Relaxed surfaces of Mo2WSi (P42/mmc)

Miller indices refer to the conventional cell with roughly a = 4.9 Å, c = 4.9 Å. A slab's termination, or an adsorbate's site, needn't be the most stable one. Unless it was free, the lattice is the bulk crystal's, which may come from another functional.

A (112) slab (16 Mo, 8 Si and 8 W atoms), relaxed in RPBE:
32
Lattice="6.9547 0 0 0 8.5559 0 0 0 21.8299" pbc="T T F"
Mo 4.169 2.362 7.6
Mo 6.263 6.64 7.6
Si 1.635 1.46 7.932
W 6.901 3.579 7.891
Si 1.843 5.738 7.932
W 3.531 7.857 7.891
Mo 5.922 0.922 8.414
Mo 4.51 5.2 8.414
Mo 2.687 3.643 9.394
Mo 0.791 7.921 9.394
W 3.423 0.759 9.883
Si 5.249 2.965 9.936
W 0.054 5.037 9.883
Si 5.183 7.243 9.936
Mo 0.923 2.234 10.459
Mo 2.555 6.512 10.459
Mo 6.032 0.821 11.371
Mo 4.4 5.099 11.371
Si 1.706 0.09 11.894
W 3.532 2.296 11.947
Si 1.772 4.368 11.894
W 6.9 6.574 11.947
Mo 6.164 3.69 12.436
Mo 4.268 7.968 12.436
Mo 1.033 2.133 13.416
Mo 2.444 6.411 13.416
Si 5.32 1.595 13.898
W 3.423 3.754 13.938
Si 5.112 5.873 13.898
W 0.054 8.032 13.938
Mo 2.786 0.693 14.23
Mo 0.692 4.971 14.23

A (112) slab with N added as an adsorbate (16 Mo, 1 N, 8 Si and 8 W atoms), relaxed in RPBE with the first 16 atoms held:
33
Lattice="6.9547 0 0 0 8.5559 0 0 0 21.8299" pbc="T T F"
Mo 4.169 2.362 6.35
Mo 6.263 6.64 6.35
W 6.901 3.579 6.641
W 3.531 7.857 6.641
Si 1.635 1.46 6.682
Si 1.843 5.738 6.682
Mo 5.922 0.922 7.164
Mo 4.51 5.2 7.164
Mo 2.687 3.643 8.144
Mo 0.791 7.921 8.144
W 3.423 0.759 8.633
W 0.054 5.037 8.633
Si 5.249 2.965 8.686
Si 5.183 7.243 8.686
Mo 0.923 2.234 9.209
Mo 2.555 6.512 9.209
Mo 6.038 0.823 10.138
Mo 4.395 5.09 10.119
Si 1.704 0.097 10.634
Si 1.762 4.372 10.638
W 3.526 2.295 10.719
W 6.905 6.565 10.692
Mo 6.162 3.68 11.179
Mo 4.272 7.936 11.161
Mo 2.453 6.441 12.145
Mo 1.011 2.079 12.235
Si 5.283 1.586 12.638
Si 5.133 5.869 12.643
W 0.021 8.013 12.681
W 3.392 3.799 12.753
Mo 2.803 0.574 12.993
Mo 0.677 4.873 13.054
N 1.769 3.385 13.766

A (211) slab (16 Mo, 8 Si and 8 W atoms), relaxed in RPBE:
32
Lattice="7.0014 0 0 -0.0931 8.5554 0 0 0 21.7822" pbc="T T F"
Mo 2.8 3.693 7.585
W 0.582 7.99 7.601
Mo 3.455 0.631 7.897
Si 5.345 2.793 7.941
Mo 0.017 4.952 7.895
Si 5.074 7.064 7.908
Mo 1.036 2.235 8.397
W 2.425 6.512 8.399
Mo 6.222 0.684 9.379
W 4.271 4.971 9.358
Mo 3.552 2.062 9.868
Si 1.701 4.262 9.907
Mo 6.91 6.347 9.861
Si 1.717 8.545 9.91
W 6.069 3.548 10.447
Mo 4.371 7.825 10.45
W 0.932 2.105 11.336
Mo 2.538 6.384 11.332
Si 5.3 1.392 11.875
Mo 3.45 3.591 11.914
Si 5.191 5.664 11.872
Mo -0.002 7.862 11.921
W 2.731 0.682 12.424
Mo 0.78 4.969 12.403
Mo 5.966 3.419 13.385
W 4.483 7.696 13.383
Si 1.657 2.861 13.842
Mo 6.984 0.701 13.887
Mo 3.546 5.023 13.885
Si 1.835 7.145 13.874
Mo 4.202 1.96 14.198
W 6.326 6.219 14.181

A (211) slab with N added as an adsorbate (16 Mo, 1 N, 8 Si and 8 W atoms), relaxed in RPBE with the first 16 atoms held:
33
Lattice="7.0014 0 0 -0.0931 8.5554 0 0 0 21.7822" pbc="T T F"
Mo 2.8 3.693 6.335
W 0.582 7.99 6.351
Mo 3.455 0.631 6.647
Mo 0.017 4.952 6.645
Si 5.345 2.793 6.691
Si 5.074 7.064 6.658
Mo 1.036 2.235 7.147
W 2.425 6.512 7.149
Mo 6.222 0.684 8.129
W 4.271 4.971 8.108
Mo 3.552 2.062 8.618
Mo 6.91 6.347 8.611
Si 1.701 4.262 8.657
Si 1.717 8.545 8.66
W 6.069 3.548 9.197
Mo 4.371 7.825 9.2
W 0.923 2.111 10.103
Mo 2.543 6.373 10.086
Si 5.295 1.394 10.611
Si 5.208 5.665 10.606
Mo 3.456 3.589 10.679
Mo -0.007 7.859 10.665
W 2.72 0.655 11.152
Mo 0.79 4.961 11.155
W 4.483 7.715 12.115
Mo 5.985 3.347 12.202
Mo 0.018 0.691 12.63
Si 1.698 2.854 12.583
Si 1.82 7.127 12.61
Mo 3.621 5.053 12.7
Mo 4.19 1.854 12.962
W 6.318 6.144 13.013
N 5.301 4.671 13.742

A (211) slab with N added as an adsorbate (16 Mo, 1 N, 8 Si and 8 W atoms), relaxed in RPBE with the first 16 atoms held:
33
Lattice="7.0014 0 0 -0.0931 8.5554 0 0 0 21.7822" pbc="T T F"
Mo 2.8 3.693 6.335
W 0.582 7.99 6.351
Mo 3.455 0.631 6.647
Mo 0.017 4.952 6.645
Si 5.345 2.793 6.691
Si 5.074 7.064 6.658
Mo 1.036 2.235 7.147
W 2.425 6.512 7.149
Mo 6.222 0.684 8.129
W 4.271 4.971 8.108
Mo 3.552 2.062 8.618
Mo 6.91 6.347 8.611
Si 1.701 4.262 8.657
Si 1.717 8.545 8.66
W 6.069 3.548 9.197
Mo 4.371 7.825 9.2
W 0.93 2.096 10.089
Mo 2.545 6.389 10.097
Si 5.29 1.396 10.608
Si 5.192 5.674 10.604
Mo 3.459 3.589 10.661
Mo -0.01 7.876 10.694
Mo 0.793 4.946 11.128
W 2.747 0.673 11.175
Mo 5.974 3.46 12.104
W 4.474 7.639 12.24
Si 1.681 2.845 12.576
Mo 3.512 5.009 12.631
Si 1.776 7.141 12.602
Mo 6.95 0.773 12.7
W 6.339 6.084 12.947
Mo 4.229 1.889 13.007
N 5.233 0.34 13.699

A (001) slab (16 Mo, 8 Si and 8 W atoms), relaxed in RPBE:
32
Lattice="6.9547 0 0 0 6.9547 0 0 0 24.707" pbc="T T F"
W 0 0 7.62
Si 1.764 1.764 8.582
Si 5.191 5.191 8.582
Mo 4.386 0.81 8.792
Mo 6.144 2.569 8.792
Mo 0.81 4.386 8.792
Mo 2.569 6.144 8.792
W 3.477 3.477 9.595
W 0 0 9.967
Mo 2.576 0.854 11.131
Si 5.2 1.754 11.125
Mo 0.854 2.576 11.131
Mo 6.101 4.379 11.131
Si 1.754 5.2 11.125
Mo 4.379 6.101 11.131
W 3.477 3.477 12.184
W 0 0 12.523
Mo 4.331 0.901 13.576
Si 1.723 1.723 13.582
Mo 6.053 2.623 13.576
Mo 0.901 4.331 13.576
Si 5.232 5.232 13.582
Mo 2.623 6.053 13.576
W 3.477 3.477 14.74
W 0 0 15.112
Mo 2.667 0.908 15.915
Mo 0.908 2.667 15.915
Mo 6.046 4.288 15.915
Mo 4.288 6.046 15.915
Si 5.241 1.714 16.125
Si 1.714 5.241 16.125
W 3.477 3.477 17.087

A (001) slab with N added as an adsorbate (16 Mo, 1 N, 8 Si and 8 W atoms), relaxed in RPBE with the first 23 atoms held:
33
Lattice="6.9547 0 0 0 6.9547 0 0 0 24.707" pbc="T T F"
W 0 0 6.37
Si 1.764 1.764 7.332
Si 5.191 5.191 7.332
Mo 4.386 0.81 7.542
Mo 6.144 2.569 7.542
Mo 0.81 4.386 7.542
Mo 2.569 6.144 7.542
W 3.477 3.477 8.345
W 0 0 8.717
Mo 2.576 0.854 9.881
Si 5.2 1.754 9.875
Mo 0.854 2.576 9.881
Mo 6.101 4.379 9.881
Si 1.754 5.2 9.875
Mo 4.379 6.101 9.881
W 3.477 3.477 10.934
W 0 0 11.273
Mo 4.331 0.901 12.326
Si 1.723 1.723 12.332
Mo 6.053 2.623 12.326
Mo 0.901 4.331 12.326
Si 5.232 5.232 12.332
Mo 2.623 6.053 12.326
W 3.492 3.492 13.501
W 6.921 6.921 13.847
Mo 2.629 0.896 14.669
Mo 0.896 2.629 14.669
Mo 6.078 4.262 14.743
Mo 4.261 6.079 14.743
Si 5.193 1.705 14.811
Si 1.705 5.193 14.811
W 3.476 3.477 15.946
N 4.795 4.795 16.267
